Relaxed structures from a DFT study of an O vacancy near the interface of Hf0.5Zr0.5O2/SiO2 on Si(001)

They can include metastable forms and reference structures, such as a clean host or a free molecule. Learned potentials proposed many of the starting structures, and made any amorphous part.

A periodic cell (H8Hf34O259Si244Zr32), relaxed in HSE06:
577
Lattice="10.8885 10.8885 0 -10.8885 10.8885 0 1.0861 -0.355 38.0228" pbc="T T T"
O -2.564 19.052 0.142
O -2.577 8.113 0.209
O -8.037 13.622 0.173
O 2.855 13.625 0.164
Si -1.406 20.192 0.219
Si -1.415 9.245 0.266
Si -6.868 14.752 0.312
Si 4.023 14.756 0.305
Si 1.586 1.745 0.44
Si 1.992 7.042 0.375
Si -6.787 9.404 0.437
Si 4.08 9.395 0.413
Si 1.593 12.63 0.431
Si -3.696 17.906 0.361
Si 2.004 17.953 0.378
Si -3.697 6.978 0.508
Si -1.716 3.581 0.637
Si -3.388 12.705 0.571
Si 7.496 12.697 0.622
Si -1.712 14.474 0.613
Si 0.233 19.054 1.53
Si 0.24 8.138 1.563
Si 2.819 10.95 1.624
Si -8.066 10.955 1.631
Si 3.016 5.468 1.734
Si 5.641 8.199 1.696
Si -2.408 10.909 1.692
Si 8.495 10.909 1.717
Si -5.221 13.679 1.667
Si 5.66 13.688 1.686
Si -2.61 16.314 1.724
Si 3.016 16.363 1.73
Si -2.587 5.394 1.814
Si -5.26 8.204 1.756
Si 0.097 2.776 1.878
Si 0.096 13.666 1.859
Si -1.11 6.797 3.011
Si -9.369 9.541 2.997
Si 1.522 9.54 3.001
Si -3.853 9.584 3.043
Si 7.03 9.571 3.024
Si -6.622 12.278 2.985
Si 4.26 12.273 2.986
Si -1.127 17.695 2.96
Si 1.554 4.17 3.087
Si -6.553 6.812 3.135
Si 4.351 6.821 3.107
Si -3.963 15.032 3.128
Si 1.551 15.058 3.075
Si -1.107 1.299 3.203
Si -3.971 4.122 3.176
Si -1.115 12.187 3.18
Si -2.545 2.715 4.444
Si -7.986 8.202 4.386
Si -2.489 8.177 4.375
Si 2.917 8.201 4.378
Si -5.26 10.926 4.382
Si 5.629 10.917 4.373
Si -7.963 13.637 4.386
Si -2.547 13.619 4.414
Si 2.918 13.637 4.382
Si 0.19 16.395 4.422
Si -2.492 19.06 4.357
Si -5.254 5.481 4.548
Si 0.207 5.497 4.454
Si 5.641 5.483 4.523
Si -10.634 10.842 4.5
Si 0.246 10.846 4.491
Si -1.162 4.097 5.78
Si 4.253 4.096 5.797
Si -3.837 6.848 5.809
Si 7.053 6.846 5.797
Si 1.571 6.857 5.778
Si -1.157 9.508 5.796
Si -6.607 9.554 5.758
Si 4.284 9.553 5.757
Si -9.285 12.267 5.791
Si -3.91 12.272 5.767
Si 1.596 12.268 5.786
Si 6.974 12.255 5.777
Si -1.164 14.991 5.762
Si 4.244 14.977 5.806
Si 1.552 17.743 5.77
Si -1.161 20.39 5.789
Si 0.21 2.734 7.135
Si 2.909 5.482 7.133
Si -5.234 8.203 7.139
Si 5.658 8.2 7.134
Si -2.532 10.902 7.107
Si 8.358 10.891 7.11
Si -5.254 13.63 7.136
Si 0.205 13.629 7.126
Si 5.632 13.623 7.138
Si 2.896 16.371 7.13
Si -2.501 5.458 7.167
Si 0.206 8.169 7.163
Si -7.938 10.915 7.162
Si 2.947 10.915 7.156
Si -2.502 16.346 7.159
Si 0.198 19.055 7.163
Si -1.177 1.367 8.473
Si -3.894 4.088 8.496
Si 1.559 4.124 8.488
Si -6.603 6.818 8.486
Si -1.146 6.816 8.536
Si 4.293 6.819 8.489
Si -9.322 9.536 8.496
Si 1.569 9.539 8.497
Si -3.866 9.561 8.498
Si 7.023 9.554 8.5
Si -6.576 12.278 8.522
Si -1.178 12.262 8.471
Si 4.308 12.275 8.524
Si -3.892 14.98 8.496
Si 1.553 15.012 8.487
Si -1.15 17.702 8.534
Si 2.95 2.793 9.837
Si 0.164 10.879 9.824
Si 11.053 10.876 9.827
Si 2.947 13.682 9.835
Si 0.208 5.45 9.886
Si -5.248 5.454 9.857
Si 5.645 5.455 9.86
Si -7.942 8.188 9.857
Si -2.526 8.188 9.874
Si 2.95 8.189 9.858
Si 8.363 8.184 9.877
Si -5.198 10.922 9.871
Si 5.69 10.919 9.87
Si -2.544 13.605 9.854
Si 8.345 13.603 9.854
Si 0.205 16.338 9.886
Si 1.558 1.386 11.072
Si 1.557 12.276 11.071
Si -1.204 4.091 11.196
Si -3.905 6.824 11.215
Si 1.584 6.828 11.218
Si 6.985 6.823 11.219
Si -6.536 9.54 11.198
Si 4.354 9.54 11.199
Si -1.206 14.98 11.198
Si 1.582 17.717 11.218
Si 4.313 4.114 11.271
Si -1.186 9.548 11.262
Si 9.703 9.545 11.263
Si -3.864 12.256 11.288
Si 7.024 12.254 11.287
Si 4.311 15.002 11.269
Si 0.173 2.66 12.436
Si -7.925 10.979 12.401
Si 2.964 10.981 12.398
Si 0.171 13.549 12.434
Si -2.555 5.469 12.571
Si 2.963 5.524 12.608
Si -5.208 8.186 12.634
Si 0.217 8.181 12.575
Si 5.681 8.186 12.636
Si -2.554 16.359 12.574
Si 2.963 16.413 12.607
Si 0.217 19.07 12.578
Si -2.559 10.857 12.698
Si 8.329 10.857 12.698
Si -5.214 13.627 12.659
Si 5.673 13.627 12.657
Si 1.531 4.049 13.71
Si -9.223 9.611 13.746
Si 1.666 9.612 13.741
Si 1.53 14.938 13.707
Si -1.161 6.823 13.926
Si -6.613 12.209 13.925
Si -1.105 12.218 13.93
Si 4.275 12.21 13.924
Si 9.785 12.216 13.93
Si -1.161 17.713 13.929
Si -3.879 15.02 14.026
Si 7.01 15.017 14.027
Si -6.637 6.928 14.054
Si 4.254 6.927 14.053
Si -3.883 9.484 14.152
Si 7.006 9.485 14.153
Si 2.623 2.525 15.071
Si 0.04 5.185 15.063
Si 2.621 13.415 15.068
Si 0.043 16.076 15.063
Si 0.562 0.191 15.168
Si -2.167 2.971 15.192
Si -7.61 8.785 15.22
Si 3.281 8.785 15.212
Si -5.791 10.41 15.227
Si 5.097 10.411 15.225
Si 0.563 11.08 15.163
Si -2.167 13.865 15.189
Si -5.034 5.773 15.322
Si 5.855 5.773 15.325
Si -2.643 7.85 15.471
Si 8.244 7.851 15.473
O 1.561 1.404 15.599
O 1.561 12.292 15.6
O -1.054 4.091 15.664
O -1.051 14.981 15.663
O -3.825 6.772 15.768
O 7.063 6.774 15.771
H 0.827 16.699 16.15
H 0.822 5.811 16.151
O 3.053 3.322 16.419
O 3.05 14.219 16.413
O -2.721 13.104 16.524
O 8.174 13.092 16.527
O 0.326 10.259 16.565
H -5.512 10.84 16.627
H 5.373 10.84 16.626
O 0.329 21.154 16.574
O 5.135 5.405 16.739
O 2.503 8.667 16.682
O 5.133 16.298 16.736
O 2.5 19.558 16.691
O -1.971 8.098 16.958
O -1.972 18.992 16.959
Si 1.3 9.375 17.534
Si 1.3 20.269 17.546
O -4.41 14.444 17.939
O 6.479 14.441 17.919
Si 2.588 3.389 17.965
O -0.84 5.932 18.007
Si -3.018 13.624 18.026
Si 7.867 13.616 18.026
Si 2.591 14.282 17.961
O -0.834 16.828 18.003
O 1.071 3.997 18.082
Si 5.316 4.655 18.148
O 1.075 14.891 18.087
Si 5.321 15.542 18.141
Si -1.086 7.521 18.202
O 0.351 8.261 18.218
Si -1.09 18.415 18.206
O 0.344 19.16 18.23
O -1.66 3.495 18.5
O -1.657 14.392 18.496
O 3.826 4.216 18.639
O -8.23 12.804 18.596
O 2.661 12.803 18.581
O 3.832 15.103 18.636
Si -0.381 4.51 18.652
O -8.902 10.273 18.708
O 1.982 10.271 18.694
Si -0.378 15.407 18.651
O -3.394 12.407 18.992
O 7.474 12.41 19.001
O -4.943 5.573 19.32
O 5.928 5.581 19.329
Si 2.074 11.655 19.534
O -1.845 7.765 19.643
Si -8.817 11.656 19.552
O -1.863 18.647 19.642
O 0.562 1.248 19.926
O 0.573 12.144 19.925
O -4.215 10.101 19.992
O 6.648 10.104 20.012
O -0.161 4.742 20.227
O -0.166 15.639 20.227
Si -3.34 11.451 20.28
Si 7.527 11.455 20.291
O -1.751 11.137 20.475
O 9.117 11.147 20.482
Si -4.497 5.209 20.836
Si -4.51 16.104 20.843
O -7.951 11.501 20.899
O 2.95 11.486 20.875
Si -0.504 1.025 21.091
O -3.049 4.568 21.116
Si -0.492 11.912 21.09
O -3.062 15.461 21.113
Si -1.658 8.005 21.241
Si -1.679 18.889 21.24
Hf -4.86 8.815 21.318
Hf 6.003 8.817 21.341
O -4.504 6.683 21.529
O 6.364 6.686 21.544
O -5.592 15.066 21.496
O 5.301 15.062 21.478
O -0.479 8.952 21.619
O -0.497 19.838 21.604
O 3.278 5.773 21.748
O -3.793 12.117 21.669
O 7.073 12.119 21.682
O 3.279 16.657 21.698
Zr -1.15 4.475 21.848
Zr -1.162 15.363 21.843
O -0.849 2.414 21.923
O -6.707 8.249 21.924
O -0.849 13.3 21.917
O 4.164 8.249 21.973
O -3.002 8.586 22.047
O -1.537 6.602 22.099
O 7.869 8.586 22.053
O -1.554 17.49 22.104
O 2.87 3.169 22.235
O 1.575 7.695 22.231
O 2.87 14.046 22.194
Si 3.906 15.265 22.231
O 1.587 18.599 22.165
Si 3.915 4.382 22.272
O 0.153 11.173 22.383
O 11.023 11.166 22.383
Si 3.048 18.086 22.398
Si 3.041 7.194 22.458
O -5.428 10.271 22.606
O 5.438 10.267 22.634
Hf -7.732 11.946 22.818
Hf 3.146 11.943 22.786
Zr 0.715 20.116 23.145
O 0.412 4.802 23.194
Zr 0.711 9.238 23.179
O 0.401 15.671 23.186
O -8.282 9.976 23.302
O 2.602 9.989 23.322
Zr -3.279 6.645 23.369
Zr -3.297 17.539 23.381
Hf -4.287 11.766 23.564
Hf 6.592 11.755 23.579
O -5.974 12.844 23.602
O 4.883 12.811 23.613
O 1.596 1.827 23.765
O 1.605 12.72 23.76
O 3.863 4.602 23.928
O -4.396 5.023 23.869
O 3.858 15.488 23.887
O -4.411 15.923 23.905
Hf -0.444 1.544 23.987
O -2.013 4.887 23.983
Hf -0.439 12.45 23.985
O -2.026 15.769 23.975
O 3.362 7.208 24.127
O -4.985 7.617 24.094
O 5.892 7.619 24.129
Zr -6.417 9.203 24.142
O -2.463 12.884 24.051
O 8.422 12.873 24.053
O 3.367 18.09 24.065
Hf 1.858 3.835 24.225
Zr 4.453 9.21 24.192
Hf 1.861 14.724 24.223
O 0.601 7.843 24.744
O 0.594 18.71 24.686
Zr -0.443 6.038 24.788
O -2.147 7.459 24.842
O 10.646 10.642 24.813
O -0.24 10.656 24.812
Zr -0.456 16.911 24.782
O -4.628 10.183 24.936
O -2.161 18.334 24.852
O 6.256 10.169 24.951
Hf 5.061 16.816 25.026
Hf 5.054 5.938 25.08
O -7.154 11.242 25.081
Zr -3.364 14.521 25.098
Zr 7.526 14.513 25.089
O 3.728 11.206 25.154
O 0.118 3.069 25.311
O 0.123 13.953 25.317
O 1.397 5.481 25.511
O 1.399 16.37 25.484
O -4.299 12.594 25.575
O 6.575 12.589 25.569
Zr -6.336 13.111 25.77
Zr 4.543 13.092 25.771
O 2.708 3.016 25.957
O -7.169 8.775 26.024
O 2.714 13.908 25.953
O -5.291 14.92 26.011
O 5.6 14.921 25.98
Hf 2.175 18.208 26.023
Hf 2.162 7.311 26.104
O 3.709 8.767 26.102
O -4.163 6.278 26.377
O 6.707 6.278 26.422
O 3.782 16.936 26.544
O 3.767 6.029 26.611
O 8.632 9.742 26.623
O -2.245 9.766 26.599
O -1.086 6 26.667
O -1.094 16.87 26.657
Hf -2.574 7.593 26.848
Zr 6.833 10.622 26.83
Zr -4.034 10.673 26.806
Hf 8.323 7.569 26.868
Hf 10.546 10.437 26.867
Zr -7.831 10.476 26.922
Hf -0.338 10.456 26.863
O 1.477 11.671 26.945
O 1.291 20.008 26.887
O 1.48 0.782 26.964
O -2.892 3.743 26.991
O 1.284 9.12 26.964
Zr 3.037 10.471 26.991
O -2.901 14.642 27
O -0.939 1.464 27.147
Hf 0.919 2.708 27.194
O -0.944 12.363 27.165
Hf 0.93 13.611 27.227
O -6.175 11.797 27.386
O 4.711 11.8 27.416
O -4.364 8.843 27.61
O 6.501 8.809 27.658
Zr -4.376 4.942 27.955
Zr -4.378 15.812 27.996
O 1.906 17.74 28.048
O 1.894 6.842 28.135
O -0.911 7.918 28.116
O -0.878 18.786 28.096
O 7.273 12.029 28.231
O -0.49 3.903 28.289
O -3.632 12.055 28.271
O -0.489 14.815 28.275
O 2.23 3.688 28.439
O 2.247 14.668 28.397
Hf -2.018 13.413 28.5
Hf 8.881 13.378 28.495
O 4.912 14.574 28.508
Zr 3.383 16.367 28.539
Zr 3.369 5.411 28.59
O -2.847 6.174 28.608
O -5.976 14.555 28.552
O -2.828 17.064 28.625
Hf -0.918 5.86 28.811
O -7.921 9.583 28.802
Hf -0.883 16.764 28.821
O -5.677 6.442 28.891
O 10.713 10.286 28.936
O 5.203 6.396 28.974
O 2.789 9.691 28.976
O -0.255 10.328 28.954
Zr 0.928 19.403 28.985
Zr 0.837 8.505 29.066
Zr -5.314 12.728 29.329
Zr 5.6 12.782 29.253
Hf -5.167 8.414 29.434
Hf 5.787 8.339 29.514
O 0.932 12.769 29.454
O 7.279 14.332 29.482
O -3.575 14.397 29.533
O 0.825 1.784 29.572
O -5.515 10.517 29.743
O 5.405 10.473 29.722
O -7.207 12.354 29.976
O 3.736 12.4 29.975
O 0.178 6.922 30.215
O 0.305 17.829 30.176
Hf 2.28 2.882 30.322
Hf 2.369 13.875 30.284
O -3.561 8.257 30.44
O 7.448 8.294 30.413
O 9.166 12.664 30.374
O -1.602 12.789 30.37
O 2.96 16.006 30.439
O 2.838 5.078 30.471
Hf -7.424 10.31 30.59
Hf 3.616 10.372 30.61
Zr -0.01 11.399 30.665
O -1.413 4.633 30.812
Zr 10.809 11.272 30.771
O -1.316 15.613 30.824
O 1.431 20.26 30.858
O -6.461 8.511 31.002
O 4.447 8.511 31.041
O 0.913 9.351 30.984
O 9.842 9.044 31.305
O 5.819 13.404 31.33
O -5.092 13.527 31.369
Zr 7.866 14.102 31.5
Zr -2.975 14.221 31.545
O 0.938 3.669 31.731
Si 8.317 8.689 31.702
O 1.962 11.756 31.699
O 1.094 14.665 31.719
O 1.98 0.856 31.759
Si -3.192 8.453 31.993
Si -0.273 15.468 32.039
Si -0.42 4.484 32.053
Hf 0.524 18.821 32.108
O 3.42 3.419 32.182
O -3.803 4.944 32.166
O -1.726 7.9 32.238
Hf 0.251 7.881 32.215
O 3.506 14.274 32.161
O 2.439 7.153 32.366
O -3.437 9.986 32.413
O 7.676 10 32.389
O -1.019 11.001 32.371
O 2.501 18.149 32.364
Zr 2.292 5.153 32.495
O -3.582 15.833 32.532
Zr 2.586 16.111 32.543
O 9.982 11.362 32.607
Si 4.829 13.496 32.621
Si -6.104 13.592 32.646
O 0.244 5.805 32.712
O 8.351 7.381 32.657
O -3.082 12.632 32.693
O 0.357 16.812 32.671
O -4.366 7.616 32.849
O 3.209 9.867 32.813
O 7.705 12.636 32.803
O -7.57 9.884 32.857
Si -2.489 11.174 33.01
O 4.262 12.02 33.004
O 4.766 16.856 33.023
Hf -6.695 8.015 33.052
Hf 4.05 8.03 33.114
Si 8.453 11.246 33.11
Si -8.079 11.398 33.134
Si 2.745 11.395 33.093
O -6.608 12.106 33.068
O -1.192 3.604 33.195
Si -4.485 5.953 33.182
O -1.032 14.53 33.159
O 5.788 7.03 33.291
Si 7.273 6.338 33.373
O 0.295 19.654 33.9
O 0.304 8.701 34.014
O 5.422 14.223 33.954
O -5.538 14.35 33.968
O 1.961 0.785 34.449
O 2.635 5.264 34.428
O 1.922 11.7 34.41
O 2.483 16.165 34.493
O -3.692 5.855 34.598
O -2.645 11.032 34.632
O 8.205 10.973 34.702
Si -0.924 3.434 34.846
Si -0.861 14.392 34.818
O 3.392 7.684 34.948
O 3.576 18.534 34.91
O 0.618 2.906 35.163
O 0.645 13.809 35.189
O -1.622 7.455 35.335
O -2.077 13.474 35.32
O -1.271 4.903 35.407
Si -0.115 8.095 35.439
O 8.792 13.389 35.4
O 3.479 13.457 35.438
O -1.181 15.873 35.365
Si -2.319 17.075 35.42
O -1.491 18.463 35.366
Si -0.025 19.144 35.398
O 3.463 2.59 35.473
Si 2.477 6.466 35.51
Si 1.959 12.863 35.549
Si 5.099 13.719 35.487
Si -5.806 13.771 35.475
Si 2.551 17.417 35.515
Si 1.951 1.971 35.557
Si -2.407 6.062 35.58
Si -3.078 12.227 35.629
O -4.682 12.574 35.576
O 0.929 6.894 35.726
Si 7.779 12.153 35.712
O 6.176 12.496 35.655
O 1.083 18.037 35.758
O -0.021 9.155 36.693
O -5.473 14.746 36.741
O 5.423 14.728 36.726
O 0.005 20.204 36.665
O -3.049 17.006 36.894
O 1.848 1.294 37.024
O 2.858 5.904 36.985
O 1.877 12.158 37.004
O 2.901 16.818 36.985
O -3.038 6.016 37.073
O -2.748 11.762 37.129
H 5.786 9.614 37.212
O 8.11 11.698 37.211
H -0.153 3.64 37.326
H -5.051 9.622 37.251
H -0.142 14.51 37.298
O -6.785 7.92 37.989
O 4.082 7.901 37.981
